Relaxed structures: Zn0.3125Cd0.6875Se/Cd0.75Mg0.25S on InP(001)

Each layer is strained to the substrate's lattice, and an alloy is one quasirandom cell.

A superlattice of the two layers (Cd34Mg5S24Se24Zn9), relaxed in r2SCAN:
96
Lattice="8.3226 0 0 0 8.3226 0 0 0 35.3088" pbc="T T T"
Zn 4.19 0.024 0.715
Zn 8.292 0.021 0.725
Zn 8.288 4.141 0.732
Cd 4.195 4.153 0.719
Se 2.08 0.001 2.003
Se 6.241 0.092 2.132
Se 1.972 4.169 2.106
Se 6.348 4.069 2.235
Zn 6.266 2.054 3.645
Cd 2.071 2.053 3.653
Cd 2.061 6.281 3.658
Cd 6.257 6.273 3.7
Se 4.272 2.078 5.109
Se 8.22 2.063 5.141
Se 0.022 6.237 5.305
Se 4.135 6.239 5.272
Cd 0.016 0.046 6.826
Cd 4.134 0.054 6.814
Cd 0.018 4.094 6.834
Cd 4.138 4.103 6.822
Se 6.24 0.004 8.38
Se 6.237 4.155 8.408
Se 2.068 0.114 8.474
Se 2.08 4.032 8.504
Zn 2.054 2.054 9.983
Cd 6.272 2.065 9.998
Cd 2.051 6.249 9.978
Cd 6.273 6.257 9.983
Se 4.053 1.968 11.413
Se 0.109 2.077 11.517
Se 4.171 6.35 11.548
Se 8.313 6.239 11.649
Zn 0.007 0.037 12.942
Zn 4.169 0.043 12.932
Zn 0.003 4.119 12.937
Cd 4.173 4.114 12.933
Se 2.093 0.015 14.267
Se 6.244 0.128 14.311
Se 6.358 4.034 14.407
Se 1.974 4.155 14.361
Cd 6.255 6.269 15.828
Cd 2.086 2.057 15.931
Zn 6.266 2.056 15.871
Cd 2.077 6.276 15.896
Se 4.299 2.139 17.364
Se 8.209 2.054 17.381
Se 4.183 6.185 17.46
Se 8.308 6.258 17.476
Cd 4.187 0.028 18.952
Mg 4.185 4.139 18.979
Cd 8.304 4.129 19.016
Cd 8.305 0.024 19.053
S 2.115 0.013 20.44
S 2.158 4.144 20.37
S 6.166 4.156 20.416
S 6.214 0.005 20.487
Cd 2.124 2.097 21.899
Cd 6.199 2.099 21.916
Cd 2.123 6.223 21.877
Cd 6.203 6.224 21.905
S 0.004 2.087 23.297
S 0.005 6.239 23.301
S 4.156 2.084 23.43
S 4.159 6.24 23.428
Mg 4.17 0.004 24.74
Mg 4.171 4.16 24.737
Cd 8.307 0.006 24.766
Cd 8.307 4.159 24.767
S 2.149 0.005 26.12
S 2.147 4.162 26.1
S 6.167 0.063 26.171
S 6.17 4.099 26.153
Cd 2.121 2.094 27.58
Mg 6.21 2.092 27.57
Cd 2.116 6.236 27.565
Cd 6.199 6.234 27.552
S 8.268 2.102 28.907
S 4.226 2.155 29.027
S 8.319 6.227 28.955
S 4.159 6.18 29.079
Cd 0 0.016 30.362
Cd 4.161 0.02 30.426
Cd 8.318 4.152 30.433
Mg 4.158 4.155 30.461
S 6.27 0 31.841
S 6.189 4.167 31.842
S 2.051 8.322 31.85
S 2.125 4.169 31.852
Cd 2.046 2.076 33.312
Cd 6.268 2.076 33.292
Cd 2.045 6.255 33.347
Cd 6.268 6.253 33.308
S 4.168 1.962 34.713
S 4.179 6.371 34.749
S 8.308 2.089 34.815
S 8.293 6.237 34.852
